Relaxed structures: YIr2P2

The outermost plane of Ir on both faces of a (100) film of YIr2P2 was replaced by Co, Rh or Pt. The film has 20 atoms in its cell. They relaxed, at the in-plane lattice that an earlier step gave it.

A (100) film of YIr2P2, about 8 Å thick (on the ordered crystal's own axes), relaxed in PBEsol:
20
Lattice="4.0758 0 0 0 9.492 0 0 0 19.1137" pbc="T T F"
P 0 4.736 6.252
P 2.038 8.384 6.414
Ir 2.038 5.904 6.469
Y 2.038 2.45 6.647
Ir 0 9.402 6.751
Ir 0 3.684 8.485
P 2.038 4.802 8.468
Y 0 6.993 8.522
P 0 1.33 8.574
Ir 2.038 9.481 8.606
Ir 0 0.011 10.508
P 2.038 8.162 10.539
Y 2.038 2.499 10.591
P 0 4.69 10.645
Ir 2.038 5.808 10.628
Ir 2.038 0.09 12.363
Y 0 7.042 12.467
Ir 0 3.588 12.645
P 0 1.108 12.7
P 2.038 4.756 12.862

A (100) film of YIr2P2, about 8 Å thick (on the ordered crystal's own axes), relaxed in r2SCAN:
20
Lattice="4.0758 0 0 0 9.492 0 0 0 19.1137" pbc="T T F"
P 0 4.707 6.199
Ir 2.038 5.875 6.429
P 2.038 8.414 6.374
Y 2.038 2.443 6.594
Ir 0 9.401 6.729
P 2.038 4.807 8.45
Ir 0 3.685 8.475
Y 0 6.989 8.508
P 0 1.322 8.563
Ir 2.038 9.484 8.598
Ir 0 0.008 10.515
Y 2.038 2.503 10.606
Ir 2.038 5.807 10.639
P 2.038 8.17 10.551
P 0 4.685 10.664
Ir 2.038 0.091 12.385
Y 0 7.049 12.52
P 0 1.078 12.74
Ir 0 3.617 12.684
P 2.038 4.785 12.915

A (100) film of YIr2P2, about 8 Å thick (on the ordered crystal's own axes), with Co for the outermost Ir, relaxed in PBEsol:
20
Lattice="4.0758 0 0 0 9.492 0 0 0 19.6118" pbc="T T F"
P 0 4.818 6.562
Co 2.038 5.804 6.812
P 2.038 8.224 6.785
Y 2.038 2.507 6.928
Ir 0 9.366 7.018
P 2.038 4.826 8.7
Y 0 6.948 8.721
P 0 1.324 8.811
Ir 0 3.67 8.759
Ir 2.038 9.46 8.859
Ir 0 0.032 10.753
P 2.038 8.168 10.801
Y 2.038 2.544 10.89
P 0 4.666 10.912
Ir 2.038 5.822 10.853
Ir 2.038 0.126 12.594
Y 0 6.985 12.683
P 0 1.268 12.826
Co 0 3.688 12.8
P 2.038 4.674 13.05

A (100) film of YIr2P2, about 8 Å thick (on the ordered crystal's own axes), with Co for the outermost Ir, relaxed in r2SCAN:
20
Lattice="4.0758 0 0 0 9.492 0 0 0 19.6118" pbc="T T F"
P 0 4.743 6.492
P 2.038 8.284 6.727
Co 2.038 5.737 6.765
Y 2.038 2.502 6.872
Ir 0 9.368 6.995
P 2.038 4.823 8.689
Y 0 6.936 8.686
P 0 1.316 8.807
Ir 0 3.663 8.751
Ir 2.038 9.472 8.85
Ir 0 0.02 10.762
P 2.038 8.176 10.804
Y 2.038 2.556 10.926
P 0 4.669 10.923
Ir 2.038 5.829 10.861
Ir 2.038 0.124 12.617
Y 0 6.99 12.74
Co 0 3.755 12.847
P 0 1.208 12.884
P 2.038 4.749 13.119

A (100) film of YIr2P2, about 8 Å thick (on the ordered crystal's own axes), with Rh for the outermost Ir, relaxed in PBEsol:
20
Lattice="4.0758 0 0 0 9.492 0 0 0 19.6118" pbc="T T F"
P 0 4.656 6.507
Rh 2.038 5.825 6.674
P 2.038 8.384 6.699
Y 2.038 2.432 6.899
Ir 0 9.412 7.007
P 2.038 4.809 8.703
Y 0 6.972 8.741
P 0 1.336 8.834
Ir 0 3.675 8.752
Ir 2.038 9.478 8.856
Ir 0 0.014 10.755
P 2.038 8.156 10.778
Y 2.038 2.52 10.871
P 0 4.683 10.908
Ir 2.038 5.817 10.86
Ir 2.038 0.08 12.604
Y 0 7.06 12.713
P 0 1.108 12.913
Rh 0 3.667 12.938
P 2.038 4.836 13.105

A (100) film of YIr2P2, about 8 Å thick (on the ordered crystal's own axes), with Rh for the outermost Ir, relaxed in r2SCAN:
20
Lattice="4.0758 0 0 0 9.492 0 0 0 19.6118" pbc="T T F"
P 0 4.621 6.457
Rh 2.038 5.786 6.633
P 2.038 8.455 6.635
Y 2.038 2.421 6.837
Ir 0 9.428 6.985
Ir 0 3.67 8.744
P 2.038 4.806 8.688
Y 0 6.964 8.718
P 0 1.33 8.829
Ir 2.038 9.484 8.849
Ir 0 0.008 10.762
P 2.038 8.162 10.783
Y 2.038 2.528 10.893
P 0 4.686 10.924
Ir 2.038 5.822 10.868
Ir 2.038 0.064 12.626
Y 0 7.071 12.774
P 0 1.037 12.977
Rh 0 3.707 12.978
P 2.038 4.871 13.155

A (100) film of YIr2P2, about 8 Å thick (on the ordered crystal's own axes), with Pt for the outermost Ir, relaxed in PBEsol:
20
Lattice="4.0758 0 0 0 9.492 0 0 0 19.6118" pbc="T T F"
P 0 4.656 6.45
P 2.038 8.418 6.615
Pt 2.038 5.946 6.698
Y 2.038 2.42 6.865
Ir 0 9.426 7
Ir 0 3.698 8.696
P 0 1.338 8.833
P 2.038 4.814 8.754
Y 0 6.996 8.773
Ir 2.038 9.489 8.852
Ir 0 0.003 10.759
Y 2.038 2.496 10.839
P 2.038 8.154 10.779
P 0 4.678 10.858
Ir 2.038 5.794 10.916
Ir 2.038 0.066 12.612
Y 0 7.072 12.747
Pt 0 3.546 12.914
P 0 1.074 12.996
P 2.038 4.836 13.162

A (100) film of YIr2P2, about 8 Å thick (on the ordered crystal's own axes), with Pt for the outermost Ir, relaxed in r2SCAN:
20
Lattice="4.0758 0 0 0 9.492 0 0 0 19.6118" pbc="T T F"
P 0 4.608 6.387
P 2.038 8.447 6.568
Pt 2.038 5.919 6.651
Y 2.038 2.407 6.796
Ir 0 9.414 6.975
Ir 0 3.699 8.676
P 2.038 4.825 8.746
Y 0 6.974 8.746
P 0 1.327 8.811
Ir 2.038 9.486 8.848
Ir 0 0.006 10.764
P 2.038 8.165 10.801
Y 2.038 2.518 10.866
P 0 4.667 10.865
Ir 2.038 5.793 10.936
Ir 2.038 0.078 12.636
Y 0 7.085 12.816
P 0 1.045 13.044
Pt 0 3.573 12.961
P 2.038 4.884 13.225
